Relaxed structures: Ti5InBi2

Films of Ti5InBi2 were cut with (100) or (101) faces. Each has the bulk's composition, and bare surfaces. Indices refer to the conventional cell of the ordered crystal (I4/mcm). The in-plane lattice was held at the bulk's, and all atoms relaxed.

Ti5InBi2 (I4/mcm), relaxed in PBEsol:
{"group": "I4/mcm", "cell": {"a": 10.638, "c": 5.364}, "sites": [["Bi", "8h", 0.1654, 0.3346, 0.5], ["In", "4a", 0, 0, 0.25], ["Ti", "4b", 0, 0.5, 0.25], ["Ti", "16k", 0.0756, 0.2276, 0]]}

The (100) surface of Ti5InBi2 (I4/mcm), 10.6 Å film, relaxed in r2SCAN:
32
Lattice="5.4328 0 0 0 10.7112 0 0 0 23.1613" pbc="T T F"
Bi 0 1.817 6.937
Bi 2.716 8.894 6.937
Ti 0 4.66 6.985
Ti 2.716 6.051 6.985
Ti 2.716 3.206 7.892
Ti 0 7.505 7.892
Ti 1.358 0 8.891
Ti 4.075 0 8.891
In 1.358 5.356 9.309
In 4.075 5.356 9.309
Ti 0 2.885 9.644
Ti 2.716 7.826 9.644
Bi 2.716 1.917 10.532
Bi 0 8.794 10.532
Ti 0 0.791 11.454
Ti 2.716 9.92 11.454
Ti 2.716 4.565 11.707
Ti 0 6.147 11.707
Bi 0 3.439 12.629
Bi 2.716 7.272 12.629
Ti 2.716 2.471 13.517
Ti 0 8.241 13.517
In 1.358 0 13.853
In 4.075 0 13.853
Ti 1.358 5.356 14.271
Ti 4.075 5.356 14.271
Ti 0 2.149 15.27
Ti 2.716 8.562 15.27
Ti 2.716 0.696 16.176
Bi 2.716 3.538 16.224
Bi 0 7.173 16.224
Ti 0 10.015 16.176

The (100) surface of Ti5InBi2 (I4/mcm), 10.6 Å film, relaxed in PBEsol:
32
Lattice="5.3637 0 0 0 10.6379 0 0 0 23.1613" pbc="T T F"
Bi 0 1.797 6.96
Ti 0 4.624 7.03
Ti 2.682 6.014 7.03
Bi 2.682 8.841 6.96
Ti 2.682 3.175 7.935
Ti 0 7.463 7.935
Ti 1.341 0 8.915
Ti 4.023 0 8.915
In 1.341 5.319 9.339
In 4.023 5.319 9.339
Ti 0 2.86 9.644
Ti 2.682 7.778 9.644
Bi 2.682 1.906 10.554
Bi 0 8.732 10.554
Ti 0 0.791 11.446
Ti 2.682 9.847 11.446
Ti 2.682 4.528 11.715
Ti 0 6.11 11.715
Bi 0 3.413 12.607
Bi 2.682 7.225 12.607
Ti 2.682 2.459 13.517
Ti 0 8.179 13.517
In 1.341 0 13.822
In 4.023 0 13.822
Ti 1.341 5.319 14.246
Ti 4.023 5.319 14.246
Ti 0 2.144 15.226
Ti 2.682 8.494 15.226
Ti 2.682 0.695 16.131
Ti 0 9.943 16.131
Bi 2.682 3.522 16.201
Bi 0 7.116 16.201

The (101) surface of Ti5InBi2 (I4/mcm), 12.0 Å film, relaxed in r2SCAN:
40
Lattice="8.0463 -0.0048 0 -0.9123 7.9945 0 0 0 24.2501" pbc="T T F"
Bi 4.971 5.068 6.823
Ti 1.216 2.26 6.922
In 6.677 1.206 6.975
Bi 1.863 7.869 7.254
Ti 2.159 4.888 7.352
Ti -0.767 6.719 7.435
Ti 3.969 2.49 7.7
Ti 7.439 3.977 8.099
Ti 4.271 7.353 8.727
Ti 0.456 0.703 9.408
In 5.928 2.016 9.65
Bi 1.693 3.295 9.595
Ti 1.291 6.127 9.577
Ti 4.255 4.466 9.758
Ti 3.258 1.014 10.249
Bi 6.534 6.138 10.165
Ti 7.444 3.747 11.406
Bi 3.208 6.717 11.626
Ti 6.481 0.375 11.924
In 4.787 2.742 12.125
Ti 0.417 6.864 12.125
Ti 2.245 4.158 12.326
Bi 0.868 1.626 12.625
Ti 5.486 5.495 12.844
Ti 3.242 1.027 14.001
Bi -0.082 4.865 14.085
Ti 6.56 2.408 14.492
In 3.937 3.794 14.6
Ti -0.413 7.649 14.673
Bi 4.773 7.725 14.655
Ti 2.338 6.203 14.843
Ti 1.381 2.754 15.523
Ti 5.715 5.516 16.151
Ti 4.629 1.901 16.55
Ti 0.407 5.671 16.815
Ti 7.216 0.373 16.898
Bi 2.165 0.42 16.996
In 3.048 4.446 17.275
Ti 3.799 7.133 17.329
Bi 7.078 3.187 17.427

The (101) surface of Ti5InBi2 (I4/mcm), 12.0 Å film, relaxed in PBEsol:
40
Lattice="7.9859 0 0 -0.9006 7.935 0 0 0 24.2501" pbc="T T F"
Bi 4.924 5.056 6.895
In 6.614 1.192 7.016
Ti 1.21 2.271 6.992
Bi 1.877 7.826 7.282
Ti 2.13 4.877 7.421
Ti -0.722 6.659 7.479
Ti 3.916 2.494 7.751
Ti 7.369 3.953 8.132
Ti 4.226 7.304 8.79
Ti 0.456 0.692 9.406
Bi 1.661 3.29 9.647
Ti 1.284 6.121 9.593
In 5.886 2.008 9.668
Ti 4.219 4.423 9.802
Ti 3.228 1.01 10.248
Bi 6.48 6.092 10.176
Ti 7.366 3.72 11.427
Bi 3.183 6.673 11.644
Ti 6.434 0.374 11.905
In 4.734 2.703 12.125
Ti 0.408 6.803 12.125
Ti 2.228 4.13 12.345
Bi 0.867 1.61 12.606
Ti 5.448 5.434 12.823
Ti 3.221 1.016 14.002
Bi -0.082 4.82 14.074
Ti 6.501 2.385 14.449
In 3.913 3.769 14.582
Bi 4.763 7.651 14.603
Ti -0.368 7.596 14.657
Ti 2.317 6.161 14.844
Ti 1.377 2.717 15.461
Ti 5.678 5.463 16.118
Ti 4.618 1.867 16.499
Ti 7.188 0.361 16.829
Ti 0.394 5.663 16.772
Bi 2.16 0.442 16.968
In 3.021 4.401 17.234
Ti 3.801 7.088 17.258
Bi 7.05 3.157 17.355
